Relaxed structures: P6/mmm NbAu2(10-11) on Im-3m W(110)

1 cell of NbAu2(10-11) on 3 of W(110), with [1-210] along [1-10]; the film is strained by −2.6% and −3.9% in the plane and +4.2% along its normal. The learned potential PET-MAD placed the film on the substrate, for up to three pairs of terminations. DFT then relaxed up to 6 Å on each side of the interface, with the rest of the substrate held and the rest of the film rigid, and the same atoms of each slab alone.

The interface (12 Au, 6 Nb and 18 W atoms), relaxed in r2SCAN+rVV10:
36
Lattice="-3.6475 2.5792 0 -0.9119 -5.1584 0 0 0 40.32" pbc="T T F"
W -2.735 -3.866 7.323
W -3.647 -1.287 7.323
W -0.911 -1.287 7.323
W -4.558 -2.578 9.474
W -1.823 -2.578 9.474
W -2.734 0.001 9.474
W -3.647 -1.29 11.702
W -0.912 -1.29 11.702
W -1.824 1.29 11.702
W -1.822 -2.577 13.937
W -2.733 0.004 13.942
W -3.646 2.579 13.937
W -3.642 -1.284 16.157
W -0.906 -1.281 16.184
W -1.825 1.285 16.177
W -1.828 -2.59 18.347
W -4.532 -2.542 18.387
W -2.75 -0.019 18.439
Au -0.867 -1.203 20.557
Nb -3.646 -1.266 20.79
Au -1.855 1.269 20.752
Au -1.751 -2.437 22.762
Nb -0.044 -0.018 23.155
Au -2.865 -0.145 23.427
Au -2.569 -3.586 25.042
Nb -0.888 -1.209 25.46
Au -3.743 -1.379 25.887
Au -2.481 0.407 27.358
Nb -1.72 -2.384 27.805
Au -0.024 0.011 28.213
Au -3.351 -0.823 29.774
Nb -2.564 -3.578 30.163
Au -0.855 -1.163 30.552
Au -4.231 -2.071 32.316
Nb -2.512 0.365 32.318
Au -1.618 -2.24 33.015

The strained slab of P6/mmm NbAu2(10-11) alone (12 Au and 6 Nb atoms), relaxed in r2SCAN+rVV10:
18
Lattice="-3.6475 2.5792 0 -0.9119 -5.1584 0 0 0 25.92" pbc="T T F"
Au -0.949 -1.293 6.592
Nb -3.759 -1.412 7.264
Au -2.003 1.082 7.263
Au -1.716 -2.408 9.018
Nb -0.021 -0.001 9.429
Au -2.877 -0.179 9.806
Au -2.555 -3.581 11.35
Nb -0.879 -1.219 11.846
Au -3.736 -1.382 12.227
Au -2.474 0.404 13.698
Nb -1.713 -2.387 14.145
Au -0.017 0.008 14.553
Au -3.343 -0.826 16.114
Nb -2.556 -3.581 16.503
Au -0.848 -1.166 16.892
Au -4.224 -2.074 18.656
Nb -2.505 0.361 18.658
Au -1.611 -2.244 19.356
